Relaxed point defects in KBiO3 (Pn-3)

Each is one defect in a periodic cell, named by the atoms that it adds and removes. Nearby atoms may have rearranged, and its site needn't be the most stable one. Unless it was free, the lattice is the bulk crystal's, which may come from another functional.

One Bi vacancy (Bi11K12O36, charge -5), loosely relaxed in r2SCAN:
59
Lattice="10.0379 0 0 0 10.0379 0 0 0 10.0379" pbc="T T T"
K 4.97 5.149 0.238
K 0.286 0.137 0.28
O 0.845 7.503 0.333
O 4.068 7.616 0.416
O 7.756 0.419 0.753
O 7.648 4.577 0.802
Bi 7.566 2.49 0.88
K 0.809 4.169 0.985
O 7.456 7.49 1.016
K 3.871 0.753 1.105
O 5.561 9.459 2.304
O 9.572 5.997 2.431
O 2.148 9.316 2.398
O 6.181 2.511 2.506
O 9.015 2.508 2.504
Bi 7.503 5.944 2.542
Bi 1.143 7.526 2.504
Bi 7.503 9.112 2.473
O 2.151 5.738 2.608
O 9.572 9.059 2.583
O 5.561 5.592 2.718
K 3.865 4.26 3.907
K 0.809 0.847 4.027
O 7.466 7.564 3.999
Bi 7.567 2.527 4.13
O 7.652 0.441 4.214
O 7.762 4.597 4.259
O 4.079 7.444 4.606
K 0.291 4.879 4.73
O 0.854 7.549 4.675
K 4.977 9.909 4.782
O 9.254 2.462 5.428
O 5.849 2.613 5.391
K 5.895 5.924 5.719
O 2.45 9.706 5.827
O 2.59 5.358 5.937
Bi 2.578 7.526 5.888
K 9.059 8.985 5.925
O 2.474 2.539 6.117
O 0.359 0.816 7.525
O 4.647 0.845 7.453
Bi 2.503 0.896 7.48
O 7.527 1.105 7.502
Bi 5.911 2.509 7.525
Bi 9.152 2.509 7.524
O 7.527 3.914 7.547
O 0.359 4.202 7.524
O 1.172 7.526 7.525
O 3.976 7.527 7.529
Bi 2.503 4.122 7.573
O 4.648 4.174 7.6
O 2.475 2.479 8.937
K 9.05 6.064 9.123
O 2.588 9.697 9.115
O 2.448 5.349 9.226
Bi 2.574 7.529 9.165
K 5.891 9.124 9.33
O 9.254 2.556 9.621
O 5.847 2.407 9.659

One Bi vacancy (Bi11K12O36, charge -4, atomic moments summing to 0.8 μB), loosely relaxed in r2SCAN:
59
Lattice="10.0379 0 0 0 10.0379 0 0 0 10.0379" pbc="T T T"
K 4.954 5.131 0.229
K 0.274 0.136 0.255
O 0.845 7.496 0.336
O 4.065 7.606 0.405
O 7.75 0.415 0.769
O 7.622 4.595 0.818
Bi 7.558 2.495 0.89
K 0.831 4.154 0.979
O 7.441 7.497 1.04
K 3.872 0.817 1.077
O 5.554 9.502 2.308
O 9.589 5.981 2.432
O 2.167 9.293 2.375
O 6.156 2.541 2.508
O 9.002 2.511 2.503
Bi 7.523 5.947 2.539
Bi 1.132 7.504 2.496
Bi 7.51 9.127 2.474
O 2.18 5.745 2.619
O 9.593 9.047 2.59
O 5.543 5.605 2.729
K 3.87 4.196 3.938
K 0.825 0.855 4.035
O 7.444 7.567 3.977
Bi 7.562 2.527 4.122
O 7.656 0.433 4.2
O 7.744 4.609 4.239
O 4.118 7.439 4.623
O 0.87 7.555 4.66
K 0.282 4.879 4.751
K 4.991 9.924 4.811
O 9.239 2.466 5.42
O 5.856 2.615 5.389
K 5.91 5.9 5.766
O 2.459 9.691 5.826
O 2.595 5.361 5.931
Bi 2.574 7.52 5.889
K 9.063 8.994 5.939
O 2.48 2.534 6.116
O 0.363 0.823 7.519
O 4.649 0.848 7.461
Bi 2.507 0.889 7.478
O 7.527 1.1 7.503
Bi 5.918 2.508 7.527
Bi 9.144 2.508 7.524
O 7.526 3.918 7.549
O 0.362 4.193 7.525
O 1.16 7.522 7.514
O 3.975 7.529 7.523
Bi 2.504 4.121 7.57
O 4.647 4.167 7.599
O 2.478 2.476 8.932
K 9.046 6.047 9.108
Bi 2.555 7.527 9.148
O 2.587 9.688 9.116
O 2.446 5.358 9.217
K 5.887 9.141 9.313
O 9.235 2.562 9.628
O 5.852 2.406 9.665

One interstitial O atom (Bi12K12O37, charge -2), loosely relaxed in r2SCAN:
61
Lattice="10.0379 0 0 0 10.0379 0 0 0 10.0379" pbc="T T T"
K 0.431 0.432 0.432
K 4.587 4.59 0.423
O 4.168 7.395 0.37
O 0.847 7.663 0.37
O 7.661 0.376 0.847
O 7.394 4.641 0.843
Bi 7.528 2.508 0.895
K 3.941 1.077 1.073
K 1.074 3.943 1.068
O 7.525 7.527 1.093
O 9.653 5.874 2.336
O 5.401 9.183 2.329
O 2.521 2.49 2.494
O 6.118 2.503 2.504
O 8.936 2.515 2.505
Bi 7.526 5.924 2.504
O 2.507 6.122 2.509
Bi 0.893 7.529 2.503
Bi 4.124 7.528 2.503
O 2.509 8.933 2.498
Bi 7.527 9.13 2.506
O 5.4 5.871 2.674
O 9.652 9.182 2.677
K 1.073 1.069 3.943
K 3.944 3.944 3.937
O 7.527 7.527 3.917
Bi 7.527 2.509 4.115
O 7.393 0.376 4.168
O 7.657 4.642 4.165
K 4.591 0.428 4.583
K 0.41 4.61 4.604
O 0.849 7.398 4.637
O 4.17 7.661 4.636
O 9.18 2.344 5.397
O 5.872 2.681 5.397
O 2.675 5.402 5.87
K 5.899 5.899 5.9
Bi 2.51 7.529 5.921
K 9.152 9.152 5.902
O 2.34 9.653 5.868
O 2.501 2.51 6.117
O 4.64 0.85 7.387
O 0.375 4.171 7.391
Bi 2.507 0.895 7.523
O 7.527 1.099 7.523
Bi 5.922 2.51 7.523
Bi 9.133 2.509 7.525
O 7.527 3.919 7.524
Bi 2.507 4.122 7.524
O 1.095 7.528 7.522
O 3.922 7.528 7.522
O 0.375 0.846 7.662
O 4.64 4.171 7.662
O 2.513 2.509 8.932
K 9.151 5.906 9.146
Bi 2.508 7.529 9.123
K 5.902 9.156 9.146
O 2.337 5.403 9.178
O 2.681 9.654 9.179
O 5.873 2.335 9.65
O 9.182 2.678 9.651

One interstitial O atom (Bi12K12O37, charge -1, atomic moments summing to 0.8 μB), loosely relaxed in r2SCAN:
61
Lattice="10.0379 0 0 0 10.0379 0 0 0 10.0379" pbc="T T T"
K 0.347 0.343 0.343
K 4.678 4.678 0.331
O 4.167 7.425 0.368
O 0.848 7.629 0.368
O 7.634 0.375 0.846
O 7.423 4.638 0.843
Bi 7.527 2.505 0.899
K 3.981 1.036 1.031
K 1.033 3.991 1.013
O 7.528 7.526 1.095
O 5.399 9.182 2.349
O 9.654 5.872 2.365
O 2.547 2.46 2.464
O 6.115 2.501 2.504
O 8.941 2.514 2.507
Bi 7.523 5.921 2.501
O 2.506 6.119 2.507
Bi 0.895 7.526 2.501
Bi 4.121 7.529 2.5
O 2.508 8.936 2.497
Bi 7.526 9.132 2.504
O 5.396 5.876 2.646
O 9.653 9.176 2.65
O 7.526 7.525 3.911
K 1.026 1.012 3.986
K 3.997 3.986 3.984
Bi 7.528 2.506 4.112
O 7.429 0.374 4.166
O 7.607 4.64 4.161
O 0.854 7.447 4.636
O 4.168 7.63 4.635
K 4.679 0.34 4.67
K 0.262 4.755 4.748
O 9.182 2.374 5.395
O 5.879 2.651 5.396
O 2.644 5.4 5.869
K 5.927 5.932 5.93
Bi 2.513 7.531 5.922
K 9.121 9.126 5.933
O 2.369 9.658 5.874
O 2.502 2.511 6.115
O 4.642 0.849 7.415
O 0.376 4.167 7.441
Bi 2.511 0.9 7.526
O 7.528 1.101 7.52
Bi 5.92 2.508 7.524
Bi 9.137 2.505 7.527
O 7.53 3.914 7.523
Bi 2.511 4.12 7.523
O 1.097 7.528 7.52
O 3.922 7.525 7.522
O 0.378 0.846 7.631
O 4.642 4.17 7.624
O 2.515 2.51 8.935
K 9.119 5.935 9.123
Bi 2.509 7.53 9.122
K 5.932 9.127 9.118
O 2.365 5.402 9.172
O 2.66 9.657 9.177
O 5.876 2.356 9.652
O 9.178 2.649 9.655

One interstitial K atom (Bi12K13O36, charge +1), loosely relaxed in r2SCAN:
61
Lattice="10.0379 0 0 0 10.0379 0 0 0 10.0379" pbc="T T T"
O 0.831 7.405 0.395
O 4.155 7.622 0.41
O 7.407 0.4 0.828
K 4.35 0.93 0.9
Bi 7.597 2.535 0.907
K 0.904 4.354 0.934
O 7.69 4.668 0.855
K 1.085 1.088 1.081
O 7.548 7.565 1.072
O 9.68 9.276 2.385
O 9.014 2.495 2.505
O 6.172 2.556 2.501
Bi 7.547 5.961 2.51
O 2.505 6.183 2.547
Bi 0.897 7.597 2.531
Bi 4.125 7.565 2.543
O 2.507 9.006 2.493
O 5.412 9.206 2.546
Bi 7.538 9.182 2.495
O 5.418 5.906 2.554
O 9.666 5.949 2.577
O 7.575 7.584 3.909
K 4.046 4.049 4.038
Bi 7.564 2.548 4.109
O 7.616 0.417 4.159
O 7.519 4.674 4.162
K 0.932 0.906 4.347
O 4.162 7.519 4.671
O 0.859 7.69 4.665
K 5.087 0.001 5.092
K 10.034 5.098 5.084
O 9.201 2.549 5.408
O 5.907 2.566 5.414
O 2.563 5.416 5.901
K 5.943 5.942 5.944
K 8.951 9.003 5.933
O 2.579 9.667 5.942
Bi 2.512 7.547 5.964
O 2.555 2.502 6.167
O 0.397 0.828 7.402
O 7.561 1.071 7.543
Bi 5.958 2.511 7.546
Bi 9.178 2.495 7.536
O 4.671 4.163 7.521
Bi 2.533 0.904 7.592
O 7.582 3.911 7.567
Bi 2.545 4.112 7.558
O 0.414 4.158 7.609
O 1.066 7.546 7.558
O 3.917 7.573 7.58
O 4.666 0.856 7.691
K 9.002 5.932 8.948
O 2.49 2.506 9.005
K 5.938 8.95 8.999
O 2.546 5.411 9.195
Bi 2.495 7.539 9.167
O 2.387 9.68 9.269
K 9.355 9.353 9.356
O 9.272 2.392 9.678
O 5.951 2.579 9.666
K 5.093 5.086 10.034

One interstitial Bi atom (Bi13K12O36, charge +3), loosely relaxed in r2SCAN:
61
Lattice="10.0379 0 0 0 10.0379 0 0 0 10.0379" pbc="T T T"
O 0.923 7.566 0.395
O 4.273 7.648 0.373
O 7.509 0.328 0.841
K 3.937 3.806 0.832
O 7.46 4.693 0.77
Bi 7.479 2.464 0.899
K 0.771 3.993 0.916
O 7.451 7.405 0.932
K 4.046 0.687 0.992
O 5.443 5.858 2.037
O 6.062 2.502 2.51
O 8.851 2.682 2.498
O 9.735 5.839 2.45
O 2.581 6.1 2.475
Bi 0.956 7.534 2.503
O 2.563 8.937 2.523
O 5.442 9.133 2.513
O 9.642 9.129 2.5
Bi 7.542 9.156 2.507
Bi 7.669 5.84 2.55
Bi 4.13 7.532 2.572
O 7.497 7.491 3.809
K 0.929 0.986 4.082
Bi 7.476 2.515 4.137
O 7.594 0.386 4.154
K 4.02 4.105 4.169
O 7.375 4.674 4.191
O 0.921 7.552 4.614
O 4.269 7.397 4.651
K 5.024 0.069 5.025
K 0.089 4.996 5.029
O 9.146 2.546 5.38
O 5.834 2.669 5.426
O 2.608 5.443 5.94
Bi 2.564 7.56 5.938
O 2.508 9.678 5.861
K 9.128 9.081 5.995
K 6.033 5.991 6.121
O 2.581 2.613 6.156
O 0.382 0.91 7.444
Bi 2.503 0.964 7.515
O 4.615 0.986 7.518
O 7.496 1.199 7.478
Bi 9.126 2.562 7.52
O 1.132 7.545 7.512
Bi 5.908 2.629 7.559
O 7.533 4.014 7.611
O 0.401 4.192 7.589
Bi 2.53 4.177 7.605
O 4 7.557 7.552
O 4.671 4.302 7.874
K 6.083 9.407 8.837
K 9.305 6.095 8.94
O 2.47 2.537 8.99
Bi 2.537 7.58 9.096
O 2.567 9.684 9.157
O 2.5 5.462 9.286
O 5.831 2.387 9.696
O 9.117 2.51 9.661
K 0.042 0.042 10.011
Bi 5.929 6.205 9.974

O in place of one K atom (Bi12K11O37, charge +1), loosely relaxed in r2SCAN:
60
Lattice="10.0379 0 0 0 10.0379 0 0 0 10.0379" pbc="T T T"
K 4.967 4.792 0.205
O 4.139 7.331 0.441
O 0.935 7.292 0.459
O 7.532 0.351 0.798
O 7.652 4.634 0.827
Bi 7.613 2.483 0.875
K 4.07 1.092 0.994
K 0.94 3.996 1.056
O 7.638 7.545 1.072
O 5.425 9.22 2.352
O 6.193 2.478 2.452
O 9.006 2.473 2.492
Bi 7.601 5.934 2.466
O 2.542 8.776 2.479
Bi 7.561 9.179 2.485
O 9.708 9.313 2.49
O 5.473 5.873 2.613
O 9.75 5.863 2.584
Bi 4.259 7.538 2.553
Bi 0.803 7.61 2.568
O 2.58 5.968 3.055
O 7.637 7.564 3.856
K 1.002 1.127 4.071
Bi 7.567 2.539 4.08
O 7.605 4.653 4.096
O 2.809 4.998 4.084
O 7.527 0.4 4.155
O 0.834 7.72 4.675
O 4.234 7.717 4.661
K 4.84 0.37 4.753
K 9.846 5.247 5.253
O 9.223 2.532 5.383
O 5.942 2.666 5.409
O 2.509 5.477 5.507
K 5.515 5.482 5.481
Bi 2.545 7.684 5.889
O 2.504 9.75 5.859
K 8.902 9.088 6
O 2.558 2.474 6.178
O 0.438 0.813 7.467
O 4.685 0.823 7.528
O 7.587 1.061 7.5
Bi 5.99 2.481 7.517
Bi 9.19 2.471 7.507
O 1.137 7.419 7.485
O 3.907 7.41 7.498
Bi 2.563 0.858 7.596
O 7.605 3.891 7.565
Bi 2.561 3.988 7.603
O 0.468 4.147 7.561
O 4.649 4.146 7.609
O 2.55 2.432 9.023
K 9.021 5.949 8.986
Bi 2.533 7.43 9.129
K 5.94 8.993 9.082
O 2.486 5.31 9.197
O 2.597 9.556 9.214
O 5.949 2.417 9.632
O 9.277 2.473 9.639
K 9.973 9.858 9.897

O in place of one K atom (Bi12K11O37, charge +3), loosely relaxed in r2SCAN:
60
Lattice="10.0379 0 0 0 10.0379 0 0 0 10.0379" pbc="T T T"
K 0.118 0.177 0.217
O 0.777 7.599 0.38
O 4.14 7.581 0.398
O 7.465 0.348 0.884
Bi 7.498 2.487 0.92
O 7.503 4.628 0.933
K 4.02 1.067 1.009
K 1.021 3.93 1.157
O 7.406 7.462 1.173
O 2.467 6.22 2.388
O 6.083 2.471 2.539
O 9.756 5.83 2.484
Bi 0.827 7.58 2.508
Bi 3.953 7.674 2.503
Bi 7.445 9.113 2.548
O 5.308 9.202 2.493
O 8.894 2.477 2.552
Bi 7.695 5.886 2.562
O 2.379 9.052 2.596
O 5.327 5.791 2.678
O 9.567 9.174 2.704
O 4.97 4.577 3.5
O 7.429 7.47 3.938
K 0.96 1.102 4.003
O 3.839 4.59 3.985
O 7.39 0.355 4.199
Bi 7.5 2.484 4.175
O 7.609 4.625 4.203
O 4.081 7.472 4.639
O 0.864 7.364 4.67
K 4.737 0.373 4.815
K 0.336 4.723 4.883
O 9.163 2.418 5.45
O 5.857 2.684 5.439
Bi 2.45 7.746 5.935
O 2.357 9.778 5.851
K 5.969 5.899 5.978
K 8.99 9.074 6
O 2.382 2.582 6.281
O 4.555 0.892 7.533
Bi 5.885 2.528 7.549
O 3.823 7.335 7.484
O 1.075 7.413 7.505
O 0.328 0.842 7.626
Bi 2.438 0.889 7.612
O 7.477 1.118 7.568
Bi 9.083 2.516 7.575
O 7.491 3.943 7.594
O 0.381 4.212 7.571
O 4.515 4.196 7.552
Bi 2.452 3.982 7.852
K 5.975 9.109 9.018
K 9.009 5.979 9.082
O 2.429 2.397 9.158
Bi 2.444 7.485 9.162
O 2.58 9.585 9.182
O 2.435 5.368 9.374
O 5.829 2.513 9.683
O 9.167 2.612 9.705
K 5.116 5.136 9.989

O in place of one K atom (Bi12K11O37, charge -1), loosely relaxed in r2SCAN:
60
Lattice="10.0379 0 0 0 10.0379 0 0 0 10.0379" pbc="T T T"
K 0.169 0.152 0.135
K 4.876 4.809 0.256
O 4.209 7.503 0.349
O 0.831 7.602 0.335
O 7.592 0.361 0.811
O 7.55 4.634 0.837
Bi 7.589 2.497 0.888
K 4.091 1.01 0.993
O 7.591 7.553 1.064
K 1.052 4.01 1.185
O 9.699 5.912 2.439
O 2.503 6.21 2.389
O 5.431 9.2 2.394
O 6.179 2.436 2.468
O 9.004 2.468 2.501
Bi 7.568 5.947 2.47
Bi 4.145 7.541 2.489
Bi 0.92 7.596 2.479
O 2.549 9.009 2.486
Bi 7.555 9.151 2.494
O 5.453 5.919 2.595
O 9.695 9.26 2.594
O 7.613 7.542 3.89
K 1.078 1.105 4.063
Bi 7.553 2.508 4.093
O 7.616 4.622 4.084
O 7.5 0.376 4.172
O 0.876 7.57 4.615
O 4.201 7.669 4.615
O 3.24 4.72 4.723
K 4.794 0.324 4.765
K 9.978 5.078 5.049
O 9.218 2.449 5.384
O 5.93 2.633 5.406
K 5.628 5.559 5.543
O 2.456 5.297 5.716
Bi 2.547 7.604 5.893
K 9.044 9.082 5.945
O 2.437 9.685 5.892
O 2.48 2.436 6.225
O 4.67 0.832 7.515
O 7.563 1.071 7.529
Bi 5.962 2.496 7.523
Bi 9.167 2.48 7.521
O 7.576 3.895 7.537
O 0.398 4.148 7.535
O 1.131 7.399 7.495
O 3.921 7.43 7.526
O 0.39 0.803 7.566
Bi 2.534 0.869 7.596
Bi 2.531 4.05 7.635
O 4.662 4.144 7.648
K 6.013 9.025 9.034
O 2.518 2.457 9.056
K 9.1 5.935 9.08
Bi 2.522 7.46 9.14
O 2.627 9.6 9.199
O 2.411 5.349 9.311
O 5.927 2.412 9.652
O 9.251 2.599 9.662

O in place of one K atom (Bi12K11O37, charge -3), loosely relaxed in r2SCAN:
60
Lattice="10.0379 0 0 0 10.0379 0 0 0 10.0379" pbc="T T T"
K 0.418 0.417 0.416
O 4.187 7.46 0.42
O 0.859 7.697 0.426
K 4.64 4.651 0.471
O 7.7 0.429 0.858
Bi 7.597 2.569 0.942
O 7.484 4.697 0.897
O 7.609 7.577 1.117
K 3.986 1.184 1.156
K 1.156 3.994 1.177
O 9.713 5.93 2.418
O 5.457 9.253 2.356
O 9.02 2.53 2.547
Bi 4.174 7.607 2.549
O 2.547 9.014 2.517
Bi 7.587 9.189 2.519
O 6.203 2.559 2.554
O 5.464 5.966 2.619
Bi 7.58 5.987 2.568
O 2.554 6.21 2.566
Bi 0.932 7.597 2.567
O 2.729 2.698 2.695
O 9.719 9.272 2.707
O 7.636 7.613 3.926
K 1.184 1.155 3.989
O 7.464 0.424 4.186
Bi 7.606 2.553 4.162
K 4.207 4.2 4.197
O 7.721 4.67 4.191
K 4.663 0.463 4.645
K 0.437 4.675 4.683
O 0.901 7.492 4.697
O 4.194 7.731 4.666
O 9.25 2.374 5.455
O 5.969 2.62 5.463
K 9.137 9.148 5.943
O 2.411 9.717 5.925
O 2.618 5.465 5.959
Bi 2.574 7.586 5.985
O 2.559 2.558 6.195
O 4.697 0.902 7.479
O 0.423 4.192 7.464
Bi 2.569 0.942 7.592
O 7.578 1.128 7.604
Bi 9.195 2.522 7.588
Bi 5.979 2.575 7.58
O 7.612 3.927 7.636
Bi 2.553 4.167 7.6
O 1.12 7.609 7.574
O 3.931 7.636 7.609
O 0.429 0.86 7.699
O 4.669 4.199 7.731
O 2.527 2.55 9.012
K 9.142 5.945 9.134
K 5.94 9.143 9.144
O 2.367 5.459 9.245
Bi 2.521 7.591 9.184
O 2.714 9.723 9.268
O 5.931 2.405 9.714
O 9.27 2.707 9.721

O in place of one K atom (Bi12K11O37, charge +2, atomic moments summing to 0.9 μB), loosely relaxed in r2SCAN:
60
Lattice="10.0379 0 0 0 10.0379 0 0 0 10.0379" pbc="T T T"
K 4.929 4.747 0.267
O 0.917 7.311 0.422
O 4.164 7.327 0.402
O 7.544 0.365 0.804
O 7.621 4.661 0.835
Bi 7.604 2.499 0.872
K 4.078 1.11 0.977
K 0.914 3.958 1.04
O 7.656 7.569 1.107
O 5.44 9.281 2.344
O 6.185 2.504 2.451
O 8.985 2.495 2.493
Bi 7.604 5.942 2.472
Bi 0.76 7.64 2.508
Bi 4.317 7.595 2.487
O 2.55 8.699 2.47
Bi 7.582 9.224 2.5
O 9.737 9.374 2.518
O 5.438 5.891 2.648
O 9.784 5.854 2.598
O 2.592 5.631 3.125
O 7.645 7.582 3.86
K 1.024 1.227 4.061
Bi 7.553 2.562 4.086
O 7.586 4.684 4.102
O 2.786 4.796 4.147
O 7.53 0.419 4.176
O 0.858 7.616 4.615
O 4.196 7.648 4.594
K 4.856 0.37 4.779
O 9.222 2.589 5.375
O 5.911 2.694 5.4
O 2.569 5.346 5.419
K 9.742 5.337 5.352
K 5.657 5.613 5.646
Bi 2.531 7.703 5.84
O 2.479 9.751 5.829
K 8.966 9.12 5.977
O 2.563 2.476 6.215
O 1.14 7.382 7.434
O 3.889 7.359 7.429
O 0.441 0.83 7.477
O 4.672 0.83 7.535
O 7.579 1.083 7.471
Bi 5.981 2.499 7.507
Bi 9.18 2.488 7.496
O 7.596 3.919 7.529
Bi 2.557 0.845 7.593
O 0.48 4.157 7.567
O 4.631 4.164 7.646
Bi 2.556 3.945 7.68
K 9.001 5.95 8.988
K 5.989 9.028 9.041
O 2.544 2.389 9.072
Bi 2.534 7.413 9.101
O 2.469 5.311 9.237
O 2.594 9.52 9.192
O 5.953 2.423 9.618
O 9.253 2.5 9.623
K 9.981 9.909 9.897

O in place of one K atom (Bi12K11O37, charge -2, atomic moments summing to 0.8 μB), loosely relaxed in r2SCAN:
60
Lattice="10.0379 0 0 0 10.0379 0 0 0 10.0379" pbc="T T T"
K 0.333 0.324 0.326
K 4.755 4.76 0.335
O 4.182 7.509 0.407
O 0.856 7.655 0.421
O 7.669 0.419 0.854
Bi 7.599 2.559 0.94
O 7.519 4.689 0.886
K 4.023 1.149 1.124
O 7.619 7.576 1.109
K 1.132 4.033 1.153
O 5.457 9.245 2.399
O 6.206 2.519 2.54
O 9.024 2.542 2.545
O 9.711 5.922 2.477
O 5.457 5.984 2.55
Bi 7.571 5.981 2.55
O 2.543 6.208 2.54
Bi 4.155 7.608 2.535
O 2.547 9.022 2.521
Bi 7.592 9.185 2.514
Bi 0.938 7.595 2.563
O 2.828 2.728 2.684
O 9.725 9.267 2.672
O 7.638 7.601 3.916
K 1.173 1.149 4.023
Bi 7.609 2.542 4.149
O 7.526 0.414 4.185
O 7.577 4.665 4.175
K 4.341 4.328 4.314
O 0.903 7.566 4.693
O 4.192 7.639 4.66
K 4.806 0.312 4.783
K 0.112 4.975 4.982
O 9.256 2.439 5.447
O 5.982 2.568 5.456
O 2.457 9.714 5.926
O 2.549 5.454 5.952
Bi 2.57 7.578 5.98
K 9.113 9.135 5.976
O 2.545 2.545 6.198
O 4.705 0.897 7.519
Bi 2.576 0.937 7.592
O 7.583 1.111 7.598
Bi 9.189 2.51 7.589
Bi 5.994 2.565 7.573
O 7.617 3.925 7.625
O 0.422 4.177 7.553
Bi 2.552 4.156 7.592
O 4.675 4.192 7.635
O 1.113 7.601 7.566
O 3.927 7.622 7.601
O 0.433 0.856 7.662
O 2.552 2.545 9.01
K 9.111 5.974 9.12
K 5.977 9.101 9.11
O 2.409 5.449 9.236
Bi 2.515 7.582 9.176
O 2.679 9.716 9.26
O 5.935 2.433 9.706
O 9.266 2.664 9.724

O in place of one Bi atom (Bi11K12O37, charge +1, atomic moments summing to 1.7 μB), loosely relaxed in r2SCAN:
60
Lattice="10.0379 0 0 0 10.0379 0 0 0 10.0379" pbc="T T T"
K 5.101 5.081 0.049
O 4.48 7.696 0.013
O 1.147 7.468 0.544
K 0.922 3.888 0.83
O 7.249 0.295 0.897
Bi 7.445 2.456 0.896
O 7.689 4.624 0.876
K 4.208 0.458 1.011
O 7.778 7.514 1.094
O 4.969 7.358 2.235
O 8.849 2.407 2.505
O 6.031 2.555 2.491
Bi 7.92 5.914 2.496
O 10.029 5.938 2.498
Bi 7.686 9.1 2.522
O 9.733 9.373 2.527
O 5.605 6.188 2.605
Bi 1.113 7.812 2.612
O 5.472 8.541 2.719
O 2.53 9.207 2.816
O 2.799 6.249 3.193
O 7.84 7.491 3.921
K 1.016 1.188 3.999
O 7.26 0.322 4.123
Bi 7.45 2.48 4.098
K 4.018 3.96 4.097
O 7.473 4.645 4.09
O 3.53 6.732 4.191
K 4.633 0.086 4.734
O 0.643 7.571 4.723
K 9.929 5 5.116
O 9.097 2.418 5.383
O 5.812 2.559 5.367
O 2.37 5.425 5.928
K 5.966 5.976 5.924
K 8.983 9.294 5.913
O 2.29 9.683 5.867
Bi 2.223 7.571 6.019
O 2.457 2.546 6.104
O 3.882 7.594 7.251
O 4.594 0.843 7.426
O 0.33 0.888 7.502
Bi 2.463 0.947 7.531
O 7.473 1.105 7.503
Bi 5.86 2.51 7.508
Bi 9.075 2.517 7.542
O 7.479 3.93 7.515
O 4.617 4.196 7.464
Bi 2.483 4.125 7.559
O 0.331 4.157 7.66
O 1.049 7.57 7.74
K 6.178 9.099 8.735
O 2.509 2.53 8.946
K 9.218 6.074 9.123
O 2.529 5.432 9.193
Bi 2.687 7.575 9.16
O 2.474 9.701 9.164
O 5.804 2.465 9.649
O 9.1 2.371 9.678
K 9.879 9.793 9.866

O in place of one Bi atom (Bi11K12O37, charge +3), loosely relaxed in r2SCAN:
60
Lattice="10.0379 0 0 0 10.0379 0 0 0 10.0379" pbc="T T T"
O 4.672 7.553 0.246
O 1.037 7.387 0.639
O 7.348 0.312 0.813
Bi 7.474 2.462 0.842
K 0.885 3.821 0.829
O 7.642 4.627 0.78
K 4.157 0.952 0.912
O 8.058 7.535 1.092
O 4.814 7.487 1.75
O 5.483 6.297 2.142
O 5.409 8.7 2.224
O 6.023 2.537 2.403
Bi 7.732 5.887 2.413
Bi 7.655 9.139 2.443
O 8.836 2.454 2.488
O 9.861 5.687 2.621
O 9.781 9.425 2.583
Bi 0.659 7.586 2.695
O 2.717 8.16 2.828
O 3.264 7.013 3.508
O 7.816 7.508 3.811
Bi 7.406 2.499 4.046
O 7.224 4.684 4.023
O 7.273 0.325 4.058
K 4.092 4.212 4.128
K 0.998 1.278 4.163
O 3.922 7.425 4.669
K 4.731 0.026 4.76
O 0.707 7.518 4.783
O 5.759 2.519 5.301
O 9.05 2.488 5.35
K 9.711 5.103 5.298
O 2.353 5.412 5.944
K 8.952 9.245 5.905
O 2.365 9.61 5.931
K 6.019 6.044 6.094
O 2.459 2.496 6.163
Bi 2.311 7.516 6.151
O 4.595 0.815 7.436
O 7.478 1.079 7.415
Bi 5.87 2.487 7.431
O 4.6 4.166 7.388
O 0.353 0.853 7.466
Bi 9.075 2.486 7.51
O 7.481 3.913 7.477
Bi 2.481 0.887 7.577
Bi 2.48 4.09 7.569
O 3.899 7.502 7.615
O 0.354 4.112 7.701
O 1.028 7.558 7.801
K 6.136 9.165 8.757
O 2.558 2.485 8.99
K 9.13 6.029 9.027
O 2.529 5.389 9.29
Bi 2.58 7.507 9.277
O 2.553 9.623 9.308
O 9.121 2.349 9.634
O 5.858 2.414 9.563
K 9.858 9.744 9.804
K 5.094 4.903 9.914

O in place of one Bi atom (Bi11K12O37, charge -1, atomic moments summing to 1.7 μB), loosely relaxed in r2SCAN:
60
Lattice="10.0379 0 0 0 10.0379 0 0 0 10.0379" pbc="T T T"
O 4.329 7.782 0.23
K 0.198 0.199 0.253
O 0.915 7.512 0.429
O 7.608 0.376 0.786
Bi 7.499 2.467 0.91
K 1.032 4.014 0.949
O 7.582 4.626 0.901
K 4.045 0.776 0.957
O 7.587 7.414 1.065
O 5.427 9.118 2.293
O 2.259 9.367 2.423
O 6.092 2.441 2.513
O 8.936 2.499 2.521
O 4.972 5.635 2.505
Bi 7.813 5.92 2.51
O 9.92 5.922 2.493
O 2.743 5.999 2.477
O 4.032 6.596 2.513
Bi 7.417 9.102 2.475
Bi 1.066 7.754 2.554
O 9.509 9.145 2.642
O 7.517 7.423 3.924
K 0.891 1.041 4.036
Bi 7.505 2.446 4.115
O 7.471 4.615 4.102
O 7.477 0.343 4.204
K 3.933 3.922 4.211
K 4.726 0.047 4.632
O 0.927 7.515 4.644
O 4.217 7.503 4.809
K 9.987 5.076 5.102
O 9.153 2.506 5.419
O 5.854 2.566 5.39
O 2.485 5.379 5.91
K 6.011 5.995 5.937
K 9.145 9.11 5.93
O 2.346 9.683 5.88
Bi 2.605 7.532 5.955
O 2.418 2.548 6.122
Bi 2.461 0.93 7.499
O 4.602 0.866 7.467
O 7.498 1.132 7.544
Bi 5.884 2.517 7.522
O 7.491 3.954 7.533
O 4.614 4.175 7.469
O 1.172 7.507 7.542
O 0.317 0.874 7.562
Bi 9.099 2.539 7.559
Bi 2.481 4.148 7.575
O 0.342 4.199 7.608
O 4.006 7.508 7.639
O 2.475 2.52 8.946
K 6.099 9.172 8.954
K 9.142 6.04 9.11
O 2.501 9.706 9.14
O 2.517 5.417 9.246
Bi 2.559 7.579 9.179
O 5.835 2.525 9.664
O 9.167 2.613 9.684
K 5.21 5.271 9.878
